Relaxed structures: amorphous Zr61Al39 oxide

A learned potential made each cell by melting and quenching, and DFT then relaxed it at 0 K.

A cell of the glass, with its volume free (Al14O65Zr22), relaxed in r2SCAN+rVV10:
101
Lattice="10.5464 0 0 0 10.5464 0 0 0 10.5464" pbc="T T T"
O 6.857 3.15 0.013
O 6.14 5.922 0.087
O 9.689 1.583 0.219
O 4.704 8.436 0.274
Zr 2.75 7.897 0.426
Zr 10.538 5.467 0.498
O 9.436 8.393 0.709
Al 5.758 9.808 0.725
Zr 8.834 10.352 0.727
Zr 3.424 1.946 0.82
Zr 7.696 7.286 1.072
O 2.008 9.383 1.312
Zr 4.936 4.89 1.427
O 4.94 0.625 1.533
Zr 8.739 3.074 1.477
O 3.202 6.005 1.546
O 8.456 5.291 1.619
O 7.118 9.171 1.628
O 0.199 3.909 1.783
O 7.806 1.24 2.096
O 2.165 1.485 2.223
O 0.577 6.625 2.166
O 4.478 3.091 2.282
O 10.161 10.492 2.399
Al 1.392 10.495 2.482
O 6.903 3.667 2.726
O 5.919 6.301 2.725
Zr 5.982 1.834 2.914
Al 2.088 6.213 3.047
O 8.444 7.338 3.167
O 9.604 2.584 3.447
O 3.167 7.648 3.444
Al 0.322 3.822 3.636
Al 10.114 6.891 3.719
O 1.983 4.583 3.782
Zr 7.672 5.249 3.755
Zr 9.021 0.714 4.013
O 9.72 5.153 4.035
O 7.3 10.103 4.035
O 2.104 10.019 4.088
O 4.764 1.006 4.389
Zr 4.839 7.072 4.355
O 1.135 6.969 4.547
O 9.693 9.461 4.847
Al 3.083 0.709 4.924
Al 2.163 8.382 4.885
O 7.262 1.703 5.045
O 4.38 5.222 5.01
Zr 7.807 8.35 4.958
O 5.573 8.864 5.113
Al 6.178 0.285 5.25
O 2.129 2.123 5.213
O 6.684 6.529 5.238
O 7.432 4.123 5.464
O 9.293 7.022 5.47
O 0.407 3.798 5.717
Zr 2.651 4.072 5.744
O 9.752 1.262 5.912
O 3.504 7.809 6.113
O 1.321 8.807 6.391
Zr 10.203 5.651 6.522
O 3.413 10.524 6.516
Zr 5.953 4.964 6.601
Al 0.709 2.171 6.681
Al 4.631 9.198 6.657
Zr 8.313 2.634 6.835
O 8.127 9.033 6.816
O 5.865 0.011 6.914
Zr 10.153 9.704 6.87
O 1.783 5.588 7.133
O 4.178 4.211 7.227
O 0.974 0.557 7.508
O 2.197 2.882 7.579
O 8.761 4.824 7.562
O 10.43 7.516 7.827
Zr 2.039 7.579 7.873
O 10.085 2.626 7.996
O 6.616 3.445 8.009
O 7.632 1.263 8.137
O 5.249 8.574 8.148
O 6.289 6.095 8.167
Zr 2.767 0.648 8.43
Zr 7.085 9.711 8.384
Zr 2.921 4.468 8.838
O 2.563 9.208 9.036
O 3.591 6.543 9.143
O 9.322 9.616 9.051
Al 6.333 1.936 9.294
Al 5.44 7.262 9.344
O 4.523 1.421 9.362
Zr 7.582 4.8 9.387
Al 9.87 7.929 9.524
Al 0.153 2.666 9.667
O 1.139 4.3 9.765
O 7.028 8.168 9.789
O 8.932 6.411 9.915
O 1.829 1.726 9.959
O 1.031 7.159 9.974
O 6.792 0.279 10.192
O 9.317 3.911 10.171
O 3.918 3.866 10.47

A cell of the glass, with its volume free (Al14O65Zr22), relaxed in r2SCAN+rVV10:
101
Lattice="10.6822 0 0 0 10.6822 0 0 0 10.6822" pbc="T T T"
Al 4.398 0.282 0.279
Zr 4.382 3.514 0.522
O 6.129 4.613 0.591
Zr 1.963 8.79 0.557
Zr 5.893 8.44 0.777
O 0.291 2.365 0.854
O 7.659 0.923 0.951
O 10.57 8.022 0.987
O 8.743 3.604 1.154
O 2.815 2.313 1.28
O 0.834 4.806 1.319
Al 2.404 5.605 1.301
Zr 9.33 1.649 1.843
O 7.613 8.503 1.861
O 5.059 10.493 1.873
O 2.263 7.12 2.057
O 0.059 10.557 2.069
O 5.514 2.883 2.34
Zr 7.193 4.29 2.33
O 3.417 4.515 2.281
O 2.529 9.648 2.294
Zr 9.473 8.965 2.505
Zr 1.401 3.251 2.634
O 5.268 7.926 2.682
Zr 6.489 0.994 2.987
O 7.687 6.091 3.144
O 8.488 0.203 3.24
O 7.926 2.525 3.293
Al 1.159 10.066 3.474
O 10.52 2.263 3.555
Al 6.922 7.894 3.612
Zr 4.184 9.585 3.617
O 0.51 8.311 3.708
O 1.082 4.9 4.021
Zr 4.498 3.608 4.103
Zr 2.045 6.738 4.073
O 6.269 9.743 4.154
O 4.897 1.306 4.302
O 2.556 2.67 4.275
O 6.253 4.462 4.281
O 8.601 8.47 4.279
O 2.509 10.617 4.463
O 3.534 8.039 4.787
O 10.603 10.402 4.824
Zr 9.366 1.224 4.916
O 3.431 5.257 4.9
Al 7.549 5.612 4.942
O 6.538 7.087 5.263
O 9.223 6.336 5.457
Zr 10.084 8.274 5.704
O 7.318 1.133 5.776
Zr 1.97 4.065 5.812
Al 6.293 10.362 5.827
Zr 3.234 1.095 5.884
O 1.349 7.385 5.956
O 7.951 4.29 6.145
O 4.573 10.197 6.216
O 4.216 2.995 6.307
O 1.673 2.13 6.676
O 9.553 2.021 6.789
O 0.188 4.238 6.802
Zr 3.112 8.358 6.798
Al 6.504 7.598 6.946
O 7.191 9.264 6.915
O 9.843 9.921 7.224
O 2.145 10.077 7.19
Zr 7.614 2.662 7.291
Zr 9.394 5.516 7.283
O 2.708 4.645 7.601
Al 0.286 2.567 7.712
O 9.839 7.465 7.658
O 4.938 7.865 7.67
O 7.411 6.362 7.794
Al 4.294 3.807 7.99
Al 8.305 9.986 8.114
Al 0.67 10.152 8.161
O 6.08 3.339 8.379
O 2.71 7.158 8.461
O 7.631 0.894 8.615
O 8.671 3.953 8.729
O 4.888 5.358 8.738
O 0.484 1.066 8.813
Al 2.017 5.569 8.907
O 0.767 3.467 9.222
Al 4.391 7.046 9.228
O 3.461 2.839 9.367
Zr 6.868 5.197 9.386
O 0.348 5.934 9.357
O 0.772 9.017 9.501
O 8.398 9.101 9.604
Zr 9.771 7.697 9.802
Al 6.767 0.797 10.137
O 6.043 7.038 10.106
O 5.71 10.035 10.135
Zr 1.811 1.894 10.173
O 3.003 5.284 10.411
O 8.689 5.978 10.361
O 2.748 0.021 10.451
Zr 10.11 4.398 10.511
O 5.335 1.751 10.627
O 3.8 8.116 10.676

A cell of the glass, with its volume free (Al14O65Zr22), relaxed in r2SCAN+rVV10:
101
Lattice="10.5378 0 0 0 10.5378 0 0 0 10.5378" pbc="T T T"
Zr 5.782 3.559 0.173
O 7.795 0.045 0.369
Zr 9.754 0.428 0.425
Al 9.256 4.03 0.398
Zr 3.302 0.357 0.625
O 5.342 9.398 0.71
Zr 1.829 3.465 0.788
O 3.803 3.673 1.138
O 2.748 8.947 1.103
O 1.189 0.444 1.323
O 5.724 5.286 1.279
Zr 7.446 6.407 1.324
O 0.832 7.252 1.343
Zr 4.289 7.637 1.415
O 0.203 4.61 1.513
Al 1.001 9.071 1.532
Zr 6.179 0.688 1.797
O 8.219 4.487 1.759
O 9.236 1.817 2.105
O 6.31 2.731 2.085
O 9.789 9.708 2.118
O 4.287 0.61 2.315
Al 0.036 6.089 2.436
O 9.029 7.002 2.422
O 6.202 7.576 2.397
O 1.699 2.599 2.599
O 3.633 6.101 2.669
Zr 4.718 4.334 2.999
O 7.05 10.107 3.15
Zr 0.129 0.885 3.313
Zr 8.028 3.251 3.411
O 1.161 9.254 3.407
O 3.96 8.413 3.529
O 6.486 4.742 3.924
Zr 9.577 8.428 3.947
O 4.189 2.618 4.096
O 0.342 6.564 4.096
Zr 5.968 8.831 4.171
Al 2.405 2.579 4.251
Al 3.799 6.764 4.388
O 9.441 10.352 4.63
O 1.78 0.966 4.672
O 6.931 1.992 4.702
O 9.562 2.292 4.702
O 8.812 4.764 4.687
O 3.777 5.027 4.814
O 7.863 7.752 4.775
Zr 2.574 9.546 4.814
O 4.426 10.322 4.924
O 1.333 3.742 4.985
O 5.418 7.045 5.185
Zr 7.187 5.956 5.516
O 2.593 7.503 5.482
Zr 5.15 1.451 5.654
Al 0.981 6.893 5.702
Zr 10.221 3.967 5.9
O 0.039 8.362 5.918
O 6.649 9.965 5.926
Zr 8.333 0.916 5.954
Al 4.133 4.294 6.332
O 3.548 2.654 6.51
O 5.841 4.688 6.686
O 0.709 5.615 6.865
O 2.109 9.923 6.923
O 6.756 1.769 7.253
O 9.176 2.664 7.338
O 8.372 5.28 7.252
Al 6.184 9.001 7.332
O 8.93 10.281 7.433
O 4.478 0.678 7.513
O 6.864 7.347 7.547
O 4.54 8.285 7.594
O 3.434 5.233 7.653
O 1.211 3.179 7.767
Zr 0.011 9.274 7.816
Zr 2.58 1.321 8.014
Zr 7.269 3.676 8.01
Al 1.776 4.855 8.053
Al 2.998 8.886 8.131
Zr 5.026 6.382 8.359
O 9.562 7.586 8.463
O 1.672 7.794 8.501
O 0.508 0.725 8.583
Al 10.42 2.34 8.554
Al 5.707 1.173 8.686
Al 8.098 6.562 8.732
O 6.42 10.011 8.731
O 5.378 3.087 8.786
O 6.596 5.372 9.246
O 3.082 10.188 9.271
O 1.485 5.142 9.746
O 2.557 2.067 9.944
Zr 0.396 6.948 9.898
O 7.806 3.211 9.962
O 4.252 6.915 10.04
O 9.171 5.668 10.081
O 7.429 7.663 10.203
O 10.317 2.684 10.279
O 0.055 9.172 10.251
Al 6.793 9.282 10.258
O 5.305 1.351 10.459

A cell of the glass, with its volume free (Al14O65Zr22), relaxed in r2SCAN+rVV10:
101
Lattice="10.5706 0 0 0 10.5706 0 0 0 10.5706" pbc="T T T"
Zr 4.018 3.098 0.031
O 5.354 9.68 0.029
O 9.891 1.549 0.111
O 1.809 3.063 0.062
O 7.905 10.002 0.104
O 5.356 6.719 0.163
Zr 1.184 5.045 0.301
O 3.21 5.337 0.494
Zr 1.331 1.101 0.593
O 8.378 7.414 0.814
O 7.603 4.591 1.011
Zr 6.612 8.364 0.97
O 6.966 1.608 1.197
Al 8.989 5.725 1.283
O 10.405 9.875 1.284
O 10.263 4.318 1.486
O 5.198 3.953 1.554
Zr 1.644 8.357 1.738
Zr 8.73 0.574 1.802
O 3.549 2.022 1.894
Zr 4.488 5.952 1.907
O 2.381 10.326 1.869
Al 7.013 3.191 2.01
O 1.183 6.3 2.157
O 3.589 7.822 2.262
O 7.365 9.627 2.471
O 0.496 1.636 2.562
O 6.04 7.184 2.661
O 8.571 2.602 2.754
Al 10.209 3.172 2.772
Al 3.552 0.524 3.046
Al 4.32 3.141 3.104
O 9.156 6.093 3.097
O 6.088 2.927 3.507
O 4.952 10.045 3.492
O 3.762 4.787 3.564
Al 4.871 8.289 3.634
O 1 8.68 3.609
Al 0.313 5.828 3.688
O 9.077 0.233 3.861
Zr 0.501 0.127 4.028
O 0.226 4.065 4.171
O 3.771 1.912 4.288
Zr 7.217 9.901 4.493
Zr 7.722 6.549 4.575
O 2.638 10.37 4.604
O 6.054 5.333 4.818
O 3.772 7.476 4.794
O 8.776 8.298 4.805
O 6.238 8.203 4.888
O 0.943 6.56 5.208
Zr 6.692 3.345 5.336
O 8.386 4.516 5.268
O 6.177 0.992 5.488
O 0.515 1.525 5.499
Zr 4.194 5.625 5.516
Zr 2.098 8.437 5.486
Zr 4.102 0.865 5.967
Zr 9.929 3.166 5.984
O 0.425 9.579 6.034
O 4.913 3.331 6.34
O 8.117 2.269 6.396
O 2.591 4.704 6.469
O 7.905 10.008 6.54
O 7.934 6.758 6.664
Zr 9.239 8.578 6.797
Al 1.26 5.862 6.915
O 3.004 9.881 7.035
Al 7.11 0.875 7.108
O 10.449 4.726 7.138
O 2.805 1.874 7.213
O 2.377 7.328 7.221
O 5.095 6.102 7.261
Al 3.473 3.477 7.37
Zr 1.062 0.493 7.484
O 10.556 7.175 7.809
O 5.473 0.435 7.871
O 10.487 2.098 7.896
Al 6.582 7.132 7.888
Zr 9.077 5.715 8.364
O 5.253 8.177 8.449
O 10.182 9.784 8.421
O 7.845 1.171 8.71
O 8.173 7.972 8.672
O 3.888 4.218 8.874
O 7.041 5.687 8.905
Al 1.45 7.547 8.876
O 1.77 5.779 8.98
Zr 3.971 9.824 8.989
Al 9.266 2.117 9.137
O 8.631 3.747 9.063
Zr 4.078 6.404 9.105
O 1.861 0.163 9.417
O 2.986 8.12 9.651
O 5.992 2.979 9.805
Al 7.143 4.254 9.882
Zr 6.306 0.885 10.012
O 4.158 1.199 9.971
Zr 9.456 8.826 10.105
O 9.861 5.807 10.193
O 0.701 7.902 10.475

A cell of the glass, with its volume free (Al14O65Zr22), relaxed in r2SCAN+rVV10:
101
Lattice="10.5554 0 0 0 10.5554 0 0 0 10.5554" pbc="T T T"
O 7.12 5.16 0.124
O 3.448 8.823 0.168
O 9.582 10.199 0.292
Zr 7.739 0.72 0.389
O 5.834 1.61 0.444
O 9.256 2.202 0.454
O 9.961 4.876 0.707
O 2.758 0.745 0.792
Zr 0.609 0.931 0.812
O 2.438 3.707 0.921
O 5.739 7.505 0.904
Al 9.065 8.725 1.186
O 7.334 9.363 1.157
Zr 0.87 5.977 1.557
O 4.03 5.915 1.728
O 10.204 7.51 1.805
O 4.945 10.223 1.774
O 1.007 9.856 1.889
Zr 6.115 5.565 1.957
Zr 2.986 9.487 2.094
O 0.598 2.357 2.313
Al 6.146 8.666 2.329
O 7.601 1.383 2.415
Zr 9.135 3.152 2.427
Zr 5.495 1.544 2.482
O 4.858 3.445 2.596
O 2.087 7.591 2.573
Zr 2.461 3.212 2.851
O 7.306 7.031 2.864
O 9.17 9.527 2.863
O 7.379 4.259 3.037
O 4.569 8.214 3.191
O 9.82 4.884 3.318
O 1.712 5.204 3.256
O 3.42 1.389 3.393
Zr 0.346 8.663 3.596
Zr 3.434 6.38 3.716
O 6.54 9.529 3.917
O 5.38 5.784 3.992
O 2.082 9.695 4.139
O 9.236 2.027 4.236
Zr 8.331 0.116 4.282
Zr 8.273 5.927 4.42
O 6.001 1.841 4.582
O 3.412 4.193 4.607
O 10.451 6.948 4.649
Al 2.998 0.424 4.779
O 0.999 3.349 4.815
Zr 5.464 3.881 4.76
Al 0.464 5.185 4.77
Al 5.179 8.613 4.829
O 9.911 9.67 5.2
O 3.507 7.596 5.335
O 4.437 10.169 5.452
Al 9.94 2.845 5.675
O 7.022 4.758 5.727
O 9.531 4.654 5.82
Al 5.817 0.675 5.859
O 8.17 7.36 5.929
O 2.533 1.312 6.167
O 7.405 10.523 6.158
O 1.589 5.428 6.259
Zr 2.383 3.444 6.406
O 5.602 8.175 6.523
O 4.487 3.302 6.61
O 8.56 2.538 6.822
Zr 9.741 8.575 6.948
O 1.443 8.86 7.011
O 0.499 2.312 7.05
Zr 3.508 8.541 7.13
Al 8.053 4.261 7.17
Al 6.98 7.407 7.317
O 5.669 0.978 7.573
Zr 1.401 0.376 7.669
O 10.018 10.416 7.763
Al 5.242 2.607 8.047
Al 7.11 10.402 7.993
O 7.593 5.868 8.058
O 7.896 8.764 8.063
Zr 1.467 6.033 8.209
O 6.546 3.709 8.308
O 10.233 6.917 8.329
O 3.216 7.024 8.325
O 3.264 10.199 8.376
O 2.161 4.119 8.459
Zr 9.595 2.158 8.613
O 9.373 4.156 8.606
O 7.942 1.064 8.962
O 5.796 7.12 9.027
Al 6.159 5.242 9.148
O 3.975 2.263 9.244
O 0.899 1.377 9.395
O 6.114 9.836 9.52
O 4.498 4.924 9.755
Zr 8.954 5.781 9.81
Al 3.187 3.718 9.896
Zr 4.301 0.307 10.112
Al 6.755 8.261 10.146
O 1.856 6.264 10.349
Zr 3.933 6.907 10.415
O 8.413 7.629 10.418
